Relaxed structures from a DFT study of the Si vacancy at the Si core of the basal 30° Shockley partial in SiC (P63mc)

They can include metastable forms and reference structures, such as a clean host or a free molecule. Learned potentials proposed many of the starting structures, and made any amorphous part.

The defect in the dipole's cell (C448Si447, charge -1, net moment 1 μB), relaxed in r2SCAN:
895
Lattice="19.1785 -20.1684 -0.681 18.2296 20.1684 0.7312 0 0 12.3107" pbc="T T T"
C 20.725 -0.308 0.033
C 26.082 -0.265 0.044
Si 17.151 0.311 0.044
Si 20.829 -2.195 0.15
C 15.398 -0.33 0.095
Si 11.869 0.264 0.051
C 17.273 -17.957 0.176
Si 20.833 -17.333 0.184
C 20.887 -15.442 0.24
C 20.899 -5.351 0.249
Si 19.109 -4.726 0.236
C 19.058 -2.831 0.168
C 24.449 -2.792 0.204
Si 15.494 -2.219 0.2
Si 26.238 -2.146 0.249
C 15.556 -15.433 0.275
Si 19.113 -14.809 0.251
C 19.142 -12.913 0.286
C 24.502 -12.927 0.31
Si 15.585 -12.288 0.322
Si 20.925 -12.289 0.287
C 15.593 -10.403 0.325
C 20.933 -10.398 0.301
Si 17.369 -9.771 0.302
Si 22.714 -9.761 0.322
C 17.362 -7.879 0.287
C 22.707 -7.861 0.318
Si 15.583 -7.261 0.301
Si 20.921 -7.241 0.287
C 15.563 -5.376 0.276
Si 13.783 -4.757 0.315
Si 24.479 -4.689 0.286
C 13.743 -2.863 0.28
Si 10.249 -2.32 0.338
C 13.808 -12.903 0.364
C 10.257 -10.396 0.432
C 26.288 -10.404 0.381
Si 12.036 -9.779 0.378
Si 28.07 -9.766 0.446
C 12.033 -7.895 0.359
Si 10.252 -7.289 0.42
Si 26.284 -7.209 0.39
C 10.249 -5.416 0.423
C 26.281 -5.303 0.36
C 28.066 -7.856 0.469
Si 8.478 -4.787 0.496
Si 29.886 -4.694 0.527
C 8.486 -2.908 0.534
C 31.668 -5.349 0.58
C 29.93 -2.808 0.571
Si 4.996 -2.223 0.645
Si 8.666 0.247 0.59
C 3.217 -2.845 0.658
Si 31.744 -2.187 0.659
C 5.072 -0.328 0.743
C 31.916 -0.297 0.778
Si 3.323 0.312 0.768
Si 30.184 0.347 0.848
Si 35.417 0.321 0.817
C 3.425 2.202 0.865
Si 7.05 2.787 0.934
Si 33.742 2.845 0.944
C 8.847 2.114 0.988
C 30.241 2.249 1.001
C 7.09 4.684 0.992
Si 5.303 5.338 0.959
Si 7.112 7.862 1.037
Si 10.699 5.297 1.121
Si 32.019 5.374 1.065
C 10.69 7.212 1.121
Si 28.5 2.918 1.197
C 28.495 4.802 1.177
C 26.711 7.286 1.245
Si 12.472 7.854 1.204
Si 28.487 7.895 1.181
C 12.464 9.754 1.212
Si 24.927 10.394 1.233
C 24.928 12.278 1.225
Si 12.469 12.927 1.238
C 12.498 4.684 1.26
C 23.18 4.752 1.341
Si 16.079 5.35 1.333
Si 26.714 5.4 1.269
C 16.052 7.246 1.286
C 21.383 7.264 1.318
Si 17.829 7.876 1.308
Si 23.156 7.892 1.294
C 17.817 9.766 1.293
C 23.149 9.774 1.27
Si 14.247 10.392 1.258
Si 19.596 10.399 1.294
C 14.251 12.292 1.274
C 19.601 12.293 1.298
Si 17.825 12.916 1.304
Si 23.158 12.906 1.27
C 17.849 14.806 1.33
C 23.172 14.79 1.299
Si 16.076 15.441 1.326
Si 21.408 15.43 1.332
C 14.342 2.189 1.43
C 19.708 2.216 1.446
C 24.989 2.255 1.353
Si 12.526 2.786 1.358
Si 17.922 2.836 1.439
Si 23.228 2.86 1.401
C 17.866 4.726 1.367
Si 21.407 5.371 1.356
C 16.128 17.336 1.381
Si 17.917 17.964 1.403
C 18.001 19.859 1.481
C 18.064 -0.321 1.587
C 23.381 -0.285 1.558
Si 14.455 0.298 1.608
Si 19.817 0.32 1.554
Si 25.162 0.368 1.579
C 19.931 -17.959 1.708
Si 18.165 -17.329 1.725
C 16.396 -2.846 1.738
C 21.738 -2.817 1.708
Si 18.155 -2.209 1.695
Si 23.519 -2.167 1.716
C 12.664 -0.352 1.699
C 18.217 -15.438 1.783
Si 16.446 -14.805 1.815
Si 21.792 -14.815 1.79
C 21.819 -12.916 1.824
Si 18.252 -12.289 1.83
Si 23.606 -12.293 1.847
C 18.261 -10.401 1.838
Si 20.039 -9.766 1.837
C 14.694 -7.881 1.849
C 20.031 -7.871 1.826
Si 18.249 -7.251 1.819
C 18.227 -5.364 1.785
C 23.583 -5.334 1.824
Si 16.444 -4.739 1.797
Si 21.788 -4.711 1.783
C 27.187 -2.735 1.835
Si 12.829 -2.235 1.811
C 16.472 -12.912 1.851
Si 12.923 -12.279 1.915
C 12.927 -10.399 1.908
C 23.61 -10.397 1.867
Si 14.702 -9.773 1.867
Si 25.394 -9.758 1.911
C 25.388 -7.849 1.918
Si 12.913 -7.268 1.886
Si 23.599 -7.226 1.862
C 12.894 -5.381 1.87
Si 11.114 -4.76 1.946
Si 27.181 -4.647 1.912
Si 9.364 -9.78 1.979
C 9.362 -7.901 1.965
Si 7.589 -7.28 2.024
Si 28.962 -7.217 2.025
C 7.597 -5.402 2.046
C 28.967 -5.317 2.035
C 11.067 -2.833 1.952
Si 5.837 -4.752 2.103
Si 32.572 -4.713 2.142
Si 7.664 -2.261 2.115
Si 28.997 -2.091 2.073
C 5.875 -2.857 2.159
C 32.62 -2.819 2.201
Si 2.344 -2.209 2.207
Si 34.419 -2.198 2.245
C 7.826 -0.368 2.193
C 29.157 -0.24 2.199
C 2.418 -0.314 2.284
C 34.512 -0.303 2.344
Si 0.663 0.319 2.303
Si 6.024 0.286 2.272
Si 32.745 0.331 2.365
C 6.125 2.174 2.44
Si 4.343 2.82 2.422
C 32.85 2.222 2.477
C 4.395 4.713 2.481
Si 9.782 2.727 2.619
Si 31.095 2.864 2.551
C 9.792 4.645 2.624
C 31.13 4.754 2.61
Si 8.001 5.31 2.556
C 8.008 7.221 2.581
Si 9.793 7.851 2.65
C 27.591 2.456 2.72
Si 29.367 5.407 2.704
C 29.377 7.29 2.71
C 9.786 9.755 2.675
Si 11.568 10.396 2.741
C 25.814 4.79 2.822
Si 13.397 5.33 2.802
C 13.375 7.231 2.76
C 24.039 7.283 2.832
Si 15.154 7.868 2.812
Si 25.817 7.896 2.787
C 15.142 9.761 2.805
C 20.485 9.771 2.833
C 25.815 9.774 2.764
Si 16.924 10.396 2.828
Si 22.262 10.4 2.813
C 11.566 12.303 2.763
C 16.929 12.293 2.838
C 22.266 12.29 2.812
Si 15.148 12.92 2.823
Si 20.493 12.914 2.838
C 15.172 14.811 2.849
C 11.608 2.135 2.9
Si 25.846 2.886 2.862
C 15.192 4.714 2.873
C 20.526 4.736 2.907
Si 18.747 5.36 2.899
Si 24.052 5.394 2.864
C 18.72 7.256 2.855
Si 20.494 7.884 2.853
C 20.514 14.802 2.865
Si 18.745 15.437 2.879
C 18.792 17.33 2.933
C 17.04 2.206 2.988
C 22.353 2.23 2.957
Si 15.242 2.824 2.958
Si 20.58 2.845 2.972
C 15.407 -0.334 3.14
C 20.704 -0.311 3.111
C 25.958 -0.248 3.1
Si 17.155 0.31 3.101
Si 22.461 0.331 3.077
C 19.052 -2.833 3.248
Si 20.82 -2.198 3.226
C 17.269 -17.955 3.252
Si 20.835 -17.333 3.26
C 20.889 -15.442 3.318
Si 19.113 -14.808 3.328
C 20.897 -5.353 3.326
Si 19.107 -4.727 3.314
C 13.744 -2.867 3.336
C 24.445 -2.792 3.284
Si 15.494 -2.223 3.264
Si 26.241 -2.051 3.303
Si 11.794 0.254 3.299
C 15.554 -15.432 3.353
C 13.808 -12.902 3.442
C 19.142 -12.913 3.363
C 24.5 -12.924 3.387
Si 15.585 -12.288 3.398
Si 20.926 -12.289 3.364
C 15.593 -10.403 3.399
C 20.932 -10.398 3.378
Si 17.369 -9.771 3.378
Si 22.714 -9.761 3.4
C 12.033 -7.894 3.436
C 17.363 -7.879 3.362
C 22.706 -7.862 3.396
Si 15.584 -7.261 3.378
Si 20.92 -7.242 3.364
C 15.564 -5.376 3.35
C 26.277 -5.304 3.439
Si 13.784 -4.759 3.387
Si 24.478 -4.681 3.364
C 10.257 -10.392 3.51
C 26.288 -10.404 3.459
Si 12.036 -9.777 3.454
Si 28.07 -9.764 3.523
C 28.065 -7.854 3.546
Si 10.252 -7.29 3.488
Si 26.283 -7.207 3.468
C 10.247 -5.418 3.494
Si 8.476 -4.793 3.585
Si 29.874 -4.67 3.597
C 8.474 -2.918 3.645
C 29.899 -2.762 3.642
Si 10.23 -2.318 3.599
C 31.658 -5.337 3.656
C 3.218 -2.844 3.729
Si 4.998 -2.223 3.715
Si 31.709 -2.164 3.732
C 5.082 -0.327 3.787
Si 3.327 0.312 3.825
Si 8.595 0.261 3.84
Si 29.94 0.381 3.847
C 31.771 -0.272 3.86
Si 35.412 0.323 3.891
C 3.428 2.202 3.94
Si 7.036 2.802 4.019
Si 33.736 2.847 4.019
Si 5.3 5.344 4.037
C 8.812 2.138 4.084
C 30.182 2.253 4.079
C 7.082 4.695 4.071
Si 32.017 5.375 4.142
Si 7.111 7.862 4.115
C 10.219 -0.508 4.161
Si 28.45 2.921 4.23
Si 10.701 5.297 4.196
C 10.691 7.212 4.198
C 12.504 4.688 4.332
C 28.481 4.811 4.261
Si 26.706 5.41 4.332
C 26.707 7.295 4.321
Si 12.473 7.855 4.282
Si 28.486 7.9 4.258
C 12.463 9.755 4.29
C 23.149 9.777 4.349
Si 14.246 10.395 4.336
Si 24.927 10.396 4.31
C 24.928 12.28 4.302
Si 12.464 12.935 4.315
Si 23.158 12.907 4.346
C 24.973 2.263 4.432
Si 12.54 2.796 4.429
C 17.864 4.725 4.447
C 23.174 4.757 4.419
Si 16.078 5.348 4.412
Si 21.403 5.374 4.434
C 16.052 7.246 4.364
C 21.381 7.267 4.396
Si 17.828 7.876 4.386
Si 23.153 7.895 4.371
C 17.817 9.766 4.371
Si 19.596 10.399 4.372
C 14.247 12.297 4.352
C 19.601 12.293 4.376
Si 17.824 12.917 4.382
C 17.848 14.806 4.408
C 23.173 14.791 4.372
Si 16.075 15.442 4.402
Si 21.408 15.431 4.407
Si 25.083 0.359 4.542
C 14.359 2.191 4.502
C 19.704 2.215 4.527
Si 17.919 2.834 4.519
Si 23.218 2.866 4.477
C 16.126 17.336 4.456
Si 17.915 17.965 4.48
C 23.325 -0.289 4.645
Si 19.803 0.319 4.635
C 17.997 19.86 4.559
C 18.044 -0.32 4.669
Si 14.541 0.297 4.671
C 19.933 -17.959 4.784
Si 18.165 -17.329 4.8
C 16.384 -2.843 4.817
C 21.728 -2.823 4.785
Si 18.146 -2.209 4.774
Si 23.502 -2.169 4.778
C 12.85 -0.367 4.756
C 18.217 -15.438 4.861
Si 16.445 -14.805 4.892
Si 21.789 -14.811 4.868
C 16.471 -12.911 4.928
C 21.818 -12.913 4.902
Si 18.252 -12.289 4.908
Si 23.606 -12.293 4.925
C 18.26 -10.401 4.916
C 23.61 -10.397 4.945
Si 14.707 -9.778 4.945
Si 20.039 -9.767 4.915
C 14.706 -7.894 4.927
C 20.03 -7.871 4.904
Si 18.247 -7.252 4.897
Si 23.598 -7.228 4.939
C 12.928 -5.42 4.948
C 18.223 -5.364 4.864
C 23.58 -5.338 4.901
Si 16.438 -4.738 4.876
Si 21.784 -4.715 4.859
C 27.186 -2.73 4.91
Si 12.875 -2.262 4.885
Si 12.923 -12.276 4.992
C 12.929 -10.396 4.986
Si 25.394 -9.758 4.989
C 9.365 -7.893 5.044
C 25.387 -7.849 4.996
Si 12.93 -7.288 4.963
Si 11.154 -4.84 5.02
Si 27.179 -4.646 4.98
C 11.168 -3.01 5.022
Si 9.366 -9.775 5.058
Si 7.588 -7.281 5.104
Si 28.962 -7.214 5.1
C 7.589 -5.407 5.126
C 28.968 -5.311 5.111
Si 5.827 -4.758 5.181
Si 32.571 -4.711 5.213
C 5.842 -2.871 5.239
Si 7.601 -2.253 5.197
Si 28.999 -2.129 5.189
C 32.618 -2.814 5.264
Si 2.351 -2.209 5.284
Si 34.416 -2.195 5.314
C 7.615 -0.359 5.293
C 2.435 -0.313 5.359
C 34.497 -0.301 5.402
Si 0.67 0.318 5.377
Si 5.928 0.302 5.363
Si 32.724 0.336 5.41
C 29.122 -0.245 5.451
C 6.101 2.188 5.52
C 32.836 2.224 5.546
Si 4.333 2.832 5.502
Si 31.079 2.859 5.612
C 4.388 4.721 5.559
Si 8.003 5.311 5.633
Si 9.801 2.74 5.687
C 9.797 4.652 5.701
C 31.124 4.752 5.684
C 8.008 7.222 5.659
Si 9.793 7.851 5.727
C 27.578 2.376 5.795
Si 29.369 5.419 5.772
C 13.374 7.229 5.838
C 29.378 7.298 5.787
C 9.787 9.756 5.752
C 25.816 9.778 5.842
Si 11.568 10.397 5.817
C 11.566 12.305 5.84
C 10.245 -0.516 5.901
Si 25.827 2.926 5.922
C 25.818 4.799 5.898
Si 13.395 5.326 5.883
Si 24.05 5.399 5.939
C 18.721 7.256 5.933
C 24.04 7.285 5.909
Si 15.154 7.867 5.889
Si 20.494 7.884 5.931
Si 25.818 7.901 5.864
C 15.142 9.761 5.882
C 20.485 9.771 5.911
Si 16.924 10.396 5.906
Si 22.262 10.402 5.892
C 16.928 12.293 5.915
C 22.267 12.292 5.89
Si 15.147 12.921 5.9
Si 20.494 12.915 5.915
C 15.171 14.812 5.925
C 20.516 14.803 5.942
C 11.639 2.154 5.959
C 22.353 2.231 6.041
Si 15.239 2.822 6.04
C 15.191 4.713 5.954
C 20.526 4.737 5.986
Si 18.747 5.361 5.978
Si 18.746 15.438 5.955
C 18.795 17.332 6.008
C 25.922 -0.287 6.101
Si 27.562 0.552 6.123
C 17.038 2.206 6.072
Si 20.579 2.846 6.052
C 20.697 -0.312 6.197
Si 11.87 0.264 6.206
Si 17.152 0.311 6.202
Si 22.446 0.334 6.155
C 17.265 -17.956 6.325
Si 20.834 -17.332 6.338
C 19.05 -2.835 6.325
Si 20.817 -2.199 6.304
C 15.399 -0.33 6.252
C 15.552 -15.434 6.428
C 20.888 -15.442 6.395
Si 19.113 -14.808 6.405
C 19.142 -12.913 6.441
Si 20.925 -12.289 6.442
C 17.362 -7.879 6.442
Si 20.919 -7.243 6.442
C 15.563 -5.376 6.432
C 20.896 -5.354 6.405
Si 19.106 -4.728 6.391
Si 24.47 -4.694 6.439
C 13.743 -2.863 6.436
C 24.425 -2.803 6.357
Si 15.494 -2.22 6.356
Si 26.201 -2.134 6.365
C 13.806 -12.904 6.519
C 24.502 -12.927 6.465
Si 15.584 -12.289 6.477
C 15.593 -10.403 6.48
C 20.932 -10.398 6.457
C 26.288 -10.403 6.537
Si 12.036 -9.777 6.533
Si 17.369 -9.772 6.457
Si 22.714 -9.761 6.478
C 12.033 -7.894 6.514
C 22.705 -7.862 6.475
Si 15.583 -7.261 6.457
Si 26.283 -7.207 6.545
C 26.277 -5.3 6.515
Si 13.783 -4.757 6.471
Si 10.25 -2.32 6.494
C 10.257 -10.394 6.588
Si 28.07 -9.764 6.6
C 28.066 -7.853 6.622
Si 10.252 -7.289 6.576
C 10.249 -5.415 6.579
C 31.668 -5.344 6.733
Si 8.478 -4.787 6.652
Si 29.887 -4.689 6.677
C 8.486 -2.908 6.69
C 29.931 -2.793 6.725
Si 8.667 0.247 6.746
C 3.218 -2.845 6.812
Si 4.996 -2.223 6.8
Si 31.742 -2.185 6.812
C 5.072 -0.328 6.898
C 31.869 -0.292 6.948
Si 3.323 0.312 6.922
Si 30.127 0.348 6.999
Si 35.406 0.323 6.959
C 3.425 2.203 7.02
C 8.847 2.114 7.143
Si 7.05 2.787 7.089
Si 33.732 2.845 7.091
C 7.09 4.685 7.147
Si 5.303 5.339 7.114
C 30.199 2.245 7.161
Si 32.014 5.372 7.216
Si 7.112 7.862 7.192
Si 28.475 2.965 7.305
C 28.489 4.823 7.33
Si 10.699 5.297 7.277
C 10.69 7.212 7.277
Si 28.488 7.898 7.337
C 12.498 4.684 7.416
Si 26.71 5.415 7.411
C 16.053 7.247 7.441
C 26.708 7.295 7.398
Si 12.472 7.855 7.359
Si 23.155 7.894 7.45
C 12.464 9.755 7.366
C 17.817 9.766 7.448
C 23.149 9.775 7.427
Si 14.247 10.393 7.413
Si 24.927 10.395 7.389
C 14.25 12.294 7.429
C 24.928 12.278 7.382
Si 12.469 12.93 7.392
Si 23.157 12.906 7.426
C 24.999 2.252 7.507
Si 12.526 2.786 7.513
C 17.867 4.726 7.525
C 23.183 4.752 7.497
Si 16.079 5.35 7.489
Si 21.407 5.371 7.512
C 21.384 7.264 7.473
Si 17.829 7.876 7.464
Si 19.596 10.399 7.45
C 19.601 12.293 7.454
Si 17.824 12.917 7.459
C 17.848 14.807 7.484
C 23.172 14.791 7.454
Si 16.074 15.442 7.477
Si 21.408 15.43 7.487
C 16.124 17.338 7.529
Si 25.077 0.351 7.642
C 14.342 2.189 7.586
C 19.708 2.216 7.608
Si 17.922 2.836 7.598
Si 23.227 2.862 7.555
Si 17.914 17.965 7.554
C 17.993 19.861 7.628
C 23.345 -0.298 7.723
Si 19.814 0.32 7.72
C 18.063 -0.321 7.751
Si 14.456 0.298 7.764
C 19.93 -17.959 7.86
Si 18.164 -17.329 7.875
C 18.216 -15.439 7.936
Si 21.792 -14.815 7.945
C 18.226 -5.364 7.942
Si 21.783 -4.717 7.938
C 16.395 -2.846 7.895
C 21.73 -2.823 7.865
Si 18.154 -2.21 7.853
Si 23.504 -2.182 7.863
C 12.665 -0.352 7.854
Si 16.446 -14.805 7.967
C 16.472 -12.912 8.005
C 21.819 -12.916 7.979
Si 18.252 -12.289 7.985
Si 23.606 -12.293 8.002
C 18.26 -10.401 7.994
C 23.61 -10.397 8.023
Si 14.702 -9.773 8.022
Si 20.039 -9.767 7.993
C 14.694 -7.882 8.005
C 20.031 -7.871 7.983
Si 12.913 -7.268 8.041
Si 18.249 -7.252 7.975
Si 23.597 -7.229 8.018
C 12.894 -5.381 8.026
C 23.58 -5.336 7.982
Si 16.443 -4.739 7.953
C 27.205 -2.722 7.98
Si 12.83 -2.235 7.967
Si 12.922 -12.28 8.07
C 12.927 -10.4 8.063
Si 9.364 -9.78 8.136
Si 25.394 -9.758 8.066
C 9.362 -7.902 8.121
C 25.387 -7.849 8.074
Si 11.114 -4.76 8.101
Si 27.188 -4.652 8.058
C 11.067 -2.833 8.108
Si 7.589 -7.28 8.18
Si 28.964 -7.22 8.178
C 7.597 -5.403 8.201
C 28.974 -5.317 8.19
Si 5.837 -4.752 8.258
Si 32.576 -4.719 8.295
C 5.875 -2.857 8.314
Si 7.664 -2.261 8.271
Si 29.052 -2.159 8.27
C 7.826 -0.368 8.349
C 32.63 -2.823 8.35
Si 2.344 -2.209 8.36
Si 34.427 -2.199 8.396
C 2.417 -0.314 8.436
Si 6.024 0.286 8.428
C 34.522 -0.305 8.49
Si 0.662 0.319 8.452
Si 32.763 0.33 8.512
Si 27.646 0.543 8.499
C 29.291 -0.295 8.557
C 6.125 2.174 8.595
C 32.848 2.221 8.626
Si 4.343 2.82 8.577
C 4.394 4.713 8.636
Si 31.094 2.86 8.7
Si 8.001 5.31 8.711
C 8.008 7.221 8.737
Si 9.782 2.727 8.774
C 9.792 4.645 8.779
C 31.127 4.749 8.764
Si 9.793 7.851 8.805
C 9.787 9.756 8.83
C 27.63 2.358 8.883
Si 29.368 5.403 8.862
C 13.375 7.231 8.915
C 29.376 7.286 8.869
Si 25.82 7.896 8.944
C 25.816 9.773 8.921
Si 11.568 10.395 8.895
C 11.568 12.302 8.917
Si 25.863 2.911 9.009
C 15.192 4.714 9.028
C 25.832 4.786 8.973
Si 13.397 5.33 8.957
Si 24.06 5.391 9.018
C 18.722 7.255 9.011
C 24.045 7.279 8.987
Si 15.155 7.867 8.967
Si 20.496 7.882 9.009
C 15.143 9.76 8.959
C 20.485 9.77 8.989
Si 16.924 10.395 8.983
Si 22.262 10.4 8.97
C 16.93 12.292 8.993
C 22.266 12.289 8.968
Si 15.15 12.918 8.978
Si 20.493 12.914 8.993
C 15.175 14.81 9.003
C 20.514 14.802 9.02
Si 18.745 15.437 9.033
C 11.608 2.135 9.055
C 17.039 2.206 9.145
C 22.368 2.228 9.12
Si 15.242 2.824 9.114
Si 20.586 2.844 9.132
C 20.531 4.735 9.065
Si 18.75 5.359 9.056
C 18.791 17.331 9.084
C 26.08 -0.247 9.201
Si 22.477 0.334 9.249
C 15.406 -0.334 9.297
C 20.719 -0.31 9.282
Si 17.154 0.31 9.26
C 17.274 -17.956 9.403
Si 20.834 -17.334 9.414
C 19.055 -2.832 9.406
C 24.453 -2.788 9.432
Si 15.494 -2.223 9.421
Si 20.824 -2.198 9.386
C 15.556 -15.432 9.505
C 20.888 -15.443 9.473
Si 19.113 -14.809 9.482
C 19.142 -12.913 9.518
C 24.5 -12.924 9.543
Si 20.925 -12.289 9.52
C 20.932 -10.398 9.534
Si 17.369 -9.772 9.534
C 17.362 -7.879 9.519
Si 15.583 -7.262 9.534
Si 20.919 -7.242 9.521
C 15.563 -5.376 9.506
C 20.897 -5.352 9.485
Si 13.784 -4.759 9.543
Si 19.107 -4.727 9.471
Si 24.481 -4.688 9.517
C 13.744 -2.868 9.492
Si 26.245 -2.121 9.455
Si 11.794 0.254 9.454
C 13.809 -12.903 9.596
Si 15.586 -12.288 9.553
C 15.593 -10.403 9.555
C 26.288 -10.404 9.614
Si 12.036 -9.779 9.61
Si 22.714 -9.762 9.556
C 12.033 -7.895 9.591
C 22.706 -7.862 9.553
Si 10.252 -7.29 9.644
Si 26.285 -7.209 9.622
C 10.247 -5.418 9.649
C 26.283 -5.3 9.59
C 10.257 -10.395 9.666
Si 28.07 -9.766 9.678
C 28.066 -7.856 9.7
Si 8.476 -4.793 9.74
C 31.672 -5.351 9.813
Si 29.891 -4.702 9.762
C 8.474 -2.918 9.8
C 29.941 -2.81 9.813
Si 10.229 -2.318 9.754
C 3.217 -2.844 9.884
Si 4.997 -2.222 9.87
Si 31.752 -2.188 9.899
C 5.081 -0.327 9.941
C 31.883 -0.295 10.043
Si 3.326 0.311 9.979
Si 8.594 0.261 9.995
Si 35.426 0.322 10.042
Si 30.132 0.35 10.095
C 3.427 2.201 10.094
C 8.812 2.138 10.239
C 30.226 2.236 10.248
Si 7.036 2.802 10.174
Si 33.743 2.847 10.171
C 7.082 4.694 10.227
Si 5.299 5.343 10.193
C 10.219 -0.508 10.316
Si 32.02 5.375 10.295
Si 7.111 7.861 10.27
Si 28.492 2.892 10.412
C 28.487 4.776 10.421
Si 10.701 5.297 10.351
C 10.691 7.212 10.353
Si 12.473 7.854 10.437
Si 28.488 7.897 10.416
C 12.464 9.754 10.444
C 12.504 4.688 10.487
Si 26.717 5.399 10.496
C 16.052 7.245 10.519
C 26.712 7.284 10.477
Si 17.829 7.875 10.541
Si 23.158 7.89 10.528
C 17.817 9.765 10.526
C 23.15 9.773 10.505
Si 14.248 10.391 10.491
Si 19.596 10.398 10.528
Si 24.927 10.395 10.466
C 14.252 12.291 10.507
C 19.602 12.292 10.531
C 24.928 12.279 10.458
Si 12.471 12.925 10.471
Si 17.825 12.916 10.537
Si 23.158 12.907 10.502
C 23.173 14.791 10.527
C 25.025 2.261 10.588
Si 12.539 2.796 10.585
Si 23.241 2.86 10.636
C 17.866 4.725 10.602
C 23.191 4.749 10.575
Si 16.078 5.348 10.567
Si 21.412 5.369 10.591
C 21.387 7.263 10.551
C 17.85 14.805 10.563
Si 16.077 15.44 10.557
Si 21.407 15.431 10.562
C 16.13 17.334 10.61
Si 17.919 17.964 10.634
Si 25.187 0.379 10.738
C 14.358 2.191 10.658
C 19.707 2.215 10.682
Si 17.92 2.834 10.675
C 18.006 19.859 10.71
C 18.048 -0.319 10.826
C 23.422 -0.286 10.801
Si 14.539 0.297 10.826
Si 19.81 0.32 10.796
C 19.934 -17.961 10.94
C 21.746 -2.815 10.941
Si 18.149 -2.208 10.931
Si 23.526 -2.174 10.943
C 12.848 -0.367 10.911
Si 18.167 -17.33 10.956
C 18.217 -15.44 11.016
Si 16.446 -14.805 11.047
Si 21.789 -14.811 11.023
C 18.223 -5.363 11.02
Si 16.438 -4.737 11.031
Si 21.79 -4.712 11.015
C 16.386 -2.842 10.973
Si 12.875 -2.262 11.041
C 16.472 -12.911 11.083
C 21.817 -12.914 11.057
Si 12.924 -12.28 11.147
Si 18.252 -12.289 11.063
Si 23.606 -12.293 11.081
C 12.928 -10.399 11.141
C 18.26 -10.401 11.072
C 23.61 -10.397 11.101
Si 14.707 -9.779 11.1
Si 20.039 -9.767 11.071
Si 25.394 -9.758 11.144
C 14.705 -7.895 11.082
C 20.03 -7.871 11.061
Si 12.93 -7.289 11.119
Si 18.247 -7.251 11.053
Si 23.599 -7.227 11.095
C 12.928 -5.42 11.103
C 23.585 -5.333 11.056
Si 27.187 -4.656 11.139
C 27.201 -2.729 11.067
Si 9.366 -9.777 11.213
C 9.364 -7.894 11.199
C 25.388 -7.848 11.151
Si 11.154 -4.84 11.175
C 11.167 -3.01 11.177
Si 7.588 -7.281 11.259
Si 28.963 -7.224 11.257
C 7.589 -5.407 11.281
C 28.972 -5.325 11.269
Si 5.827 -4.758 11.337
Si 29.04 -2.163 11.343
Si 32.578 -4.722 11.375
C 5.842 -2.871 11.394
C 32.636 -2.829 11.431
Si 7.601 -2.253 11.352
Si 2.351 -2.209 11.439
C 7.614 -0.359 11.449
Si 34.431 -2.2 11.476
C 2.437 -0.314 11.515
Si 0.672 0.317 11.534
Si 5.927 0.302 11.519
C 29.224 -0.282 11.581
C 34.543 -0.306 11.565
Si 32.794 0.332 11.583
C 6.1 2.188 11.675
C 32.864 2.223 11.703
Si 4.332 2.831 11.657
C 4.388 4.72 11.714
Si 9.8 2.74 11.842
Si 31.114 2.868 11.781
C 31.136 4.755 11.838
Si 8.003 5.311 11.788
C 8.008 7.221 11.815
C 9.797 4.652 11.856
Si 29.373 5.404 11.934
C 29.378 7.287 11.941
Si 9.793 7.85 11.883
C 9.787 9.755 11.908
C 27.625 2.293 11.998
Si 13.395 5.326 12.038
C 13.374 7.229 11.994
Si 15.154 7.866 12.045
Si 25.822 7.894 12.022
C 15.143 9.759 12.037
C 25.817 9.773 11.998
Si 11.569 10.394 11.973
Si 22.263 10.4 12.047
C 11.568 12.3 11.996
C 22.267 12.291 12.045
C 10.244 -0.516 12.056
C 11.638 2.154 12.114
Si 25.859 2.896 12.115
C 15.19 4.713 12.109
C 20.531 4.735 12.14
C 25.837 4.775 12.058
Si 18.75 5.359 12.132
Si 24.063 5.386 12.1
C 18.722 7.255 12.088
C 24.047 7.275 12.066
Si 20.496 7.883 12.086
C 20.486 9.77 12.066
Si 16.924 10.395 12.061
C 16.93 12.291 12.071
Si 15.15 12.917 12.056
Si 20.494 12.915 12.071
C 15.177 14.807 12.081
C 20.516 14.802 12.098
Si 18.747 15.437 12.112
C 17.037 2.206 12.225
C 22.365 2.229 12.188
Si 15.238 2.823 12.194
Si 20.587 2.844 12.204
C 18.795 17.332 12.165
Si 22.491 0.334 12.317
Si 27.748 0.484 12.345
